Relaxed crystal structures

Nb3AsS3 (P63/m), relaxed in r2SCAN:
{"group": "P6_3/m", "cell": {"a": 9.645, "c": 3.526}, "sites": [["Nb", "6h", 0.4837, 0.1143, 0.25], ["As", "2c", "1/3", "2/3", 0.25], ["S", "6h", 0.3481, 0.2933, 0.25]]}

Ti3AsS3 (P63/m), relaxed in r2SCAN:
{"group": "P6_3/m", "cell": {"a": 9.605, "c": 3.51}, "sites": [["Ti", "6h", 0.4816, 0.1297, 0.25], ["As", "2c", "1/3", "2/3", 0.25], ["S", "6h", 0.3619, 0.3108, 0.25]]}

Hf3AsS3 (P63/m), relaxed in r2SCAN:
{"group": "P6_3/m", "cell": {"a": 10.057, "c": 3.681}, "sites": [["Hf", "6h", 0.481, 0.1311, 0.25], ["As", "2c", "1/3", "2/3", 0.25], ["S", "6h", 0.3617, 0.3102, 0.25]]}

Ta9As2S6 (P-62m), relaxed in r2SCAN:
{"group": "P-62m", "cell": {"a": 10.069, "c": 3.476}, "sites": [["Ta", "6k", 0.4585, 0.1874, 0.5], ["Ta", "3f", 0.5514, 0, 0], ["As", "2c", "1/3", "2/3", 0], ["S", "3f", 0.2847, 0, 0], ["S", "3g", 0.7337, 0, 0.5]]}

Ta3AsS3 (P63/m), relaxed in r2SCAN:
{"group": "P6_3/m", "cell": {"a": 9.604, "c": 3.493}, "sites": [["Ta", "6h", 0.4837, 0.1129, 0.25], ["As", "2c", "1/3", "2/3", 0.25], ["S", "6h", 0.3463, 0.2904, 0.25]]}

Ti8As2S9 (C2/m), relaxed in r2SCAN:
{"group": "C2/m", "cell": {"a": 20.112, "b": 3.481, "c": 12.027, "beta": 119.57}, "sites": [["Ti", "4i", 0.5731, 0, 0.9795], ["Ti", "4i", 0.0695, 0, 0.226], ["Ti", "4i", 0.2586, 0, 0.3875], ["Ti", "4i", 0.7574, 0, 0.1341], ["As", "4i", 0.6664, 0, 0.2262], ["S", "2a", 0, 0, 0], ["S", "4i", 0.5034, 0, 0.7497], ["S", "4i", 0.1641, 0, 0.4637], ["S", "4i", 0.1675, 0, 0.9771], ["S", "4i", 0.6669, 0, 0.7215]]}

Y5Sc2S8 (Immm), relaxed in r2SCAN:
{"group": "Immm", "cell": {"a": 7.737, "b": 7.67, "c": 10.884}, "sites": [["Sc", "2c", 0.5, 0.5, 0], ["Sc", "2b", 0, 0.5, 0.5], ["Y", "2d", 0.5, 0, 0.5], ["Y", "8k", 0.25, 0.25, 0.25], ["S", "4i", 0, 0, 0.257], ["S", "8n", 0.2619, 0.252, 0], ["S", "4j", 0.5, 0, 0.245]]}

TaAs (I41md), relaxed in r2SCAN:
{"group": "I4_1md", "cell": {"a": 3.442, "c": 11.713}, "sites": [["Ta", "4a", 0, 0, 0], ["As", "4a", 0, 0, 0.4174]]}

Y4Sc3S8 (I4/mmm), relaxed in r2SCAN:
{"group": "I4/mmm", "cell": {"a": 7.655, "c": 10.803}, "sites": [["Sc", "2b", 0, 0, 0.5], ["Sc", "4c", 0, 0.5, 0], ["Y", "8f", 0.25, 0.25, 0.25], ["S", "4e", 0, 0, 0.2562], ["S", "8h", 0.2562, 0.2562, 0], ["S", "4d", 0, 0.5, 0.25]]}

Sc2Th5S8 (Immm), relaxed in r2SCAN:
{"group": "Immm", "cell": {"a": 7.991, "b": 7.885, "c": 11.184}, "sites": [["Sc", "2c", 0.5, 0.5, 0], ["Sc", "2b", 0, 0.5, 0.5], ["Th", "2d", 0.5, 0, 0.5], ["Th", "8k", 0.25, 0.25, 0.25], ["S", "4i", 0, 0, 0.259], ["S", "8n", 0.2688, 0.2503, 0], ["S", "4j", 0.5, 0, 0.2385]]}

ScTa2S4 (P21/m), relaxed in r2SCAN:
{"group": "P2_1/m", "cell": {"a": 9.546, "b": 3.462, "c": 10.144, "beta": 122.14}, "sites": [["Sc", "2e", 0.4621, 0.25, 0.1283], ["Ta", "2e", 0.8866, 0.25, 0.3804], ["Ta", "2e", 0.6287, 0.25, 0.5139], ["S", "2e", 0.3411, 0.25, 0.6618], ["S", "2e", 0.3322, 0.25, 0.2972], ["S", "2e", 0.6986, 0.25, 0.0734], ["S", "2e", 0.949, 0.25, 0.6499]]}

Y4Sc3S8 (I4/mmm), relaxed in PBEsol:
{"group": "I4/mmm", "cell": {"a": 7.56, "c": 10.677}, "sites": [["Sc", "2b", 0, 0, 0.5], ["Sc", "4c", 0, 0.5, 0], ["Y", "8f", 0.25, 0.25, 0.25], ["S", "4e", 0, 0, 0.2551], ["S", "8h", 0.2548, 0.2548, 0], ["S", "4d", 0, 0.5, 0.25]]}

Y4Sc3S8 (C2/m), relaxed in r2SCAN:
{"group": "C2/m", "cell": {"a": 13.306, "b": 7.638, "c": 7.632, "beta": 125.8}, "sites": [["Sc", "2d", 0, 0.5, 0.5], ["Sc", "4e", 0.25, 0.25, 0], ["Y", "4f", 0.25, 0.25, 0.5], ["Y", "2c", 0, 0, 0.5], ["Y", "2b", 0, 0.5, 0], ["S", "4i", 0.2554, 0, 0.2453], ["S", "8j", 0.0052, 0.2557, 0.7494], ["S", "4i", 0.25, 0, 0.7601]]}

Y4Sc3S8 (R-3m), relaxed in r2SCAN:
{"group": "R-3m", "cell": {"a": 7.638, "c": 18.446}, "sites": [["Sc", "9e", 0.5, 0, 0], ["Y", "3b", 0, 0, 0.5], ["Y", "9d", 0.5, 0, 0.5], ["S", "6c", 0, 0, 0.255], ["S", "18h", 0.4988, 0.5012, 0.2547]]}
